Relaxed structures from a DFT study of gaseous GeHMe; name: hydrido(methyl)germanium

They can include metastable forms and fragments. An ion may have rearranged or come apart. Learned potentials proposed many of the starting structures.

The neutral form of GeHMe (1 C, 1 Ge and 4 H atoms, singlet), relaxed in ωB97X-D3(BJ):
6
pbc="F F F"
Ge -0.555 0.89 -1.107
H 0.825 0.531 -1.82
C -0.143 -0.189 0.508
H -0.025 -1.238 0.215
H 0.817 0.123 0.933
H -0.919 -0.117 1.271

The cation of GeHMe (1 C, 1 Ge and 4 H atoms, charge +1, doublet), relaxed in ωB97X-D3(BJ):
6
pbc="F F F"
Ge -0.409 0.809 -0.999
H 0.649 0.79 -2.132
C -0.122 -0.249 0.582
H -0.011 -1.286 0.239
H 0.828 0.093 1.009
H -0.934 -0.157 1.3

The anion of GeHMe (1 C, 1 Ge and 4 H atoms, charge -1, doublet), relaxed in ωB97X-D3(BJ):
6
pbc="F F F"
Ge -0.61 0.96 -1.085
H 0.744 0.618 -1.91
C -0.102 -0.226 0.518
H 0.013 -1.275 0.22
H 0.841 0.098 0.974
H -0.885 -0.175 1.283
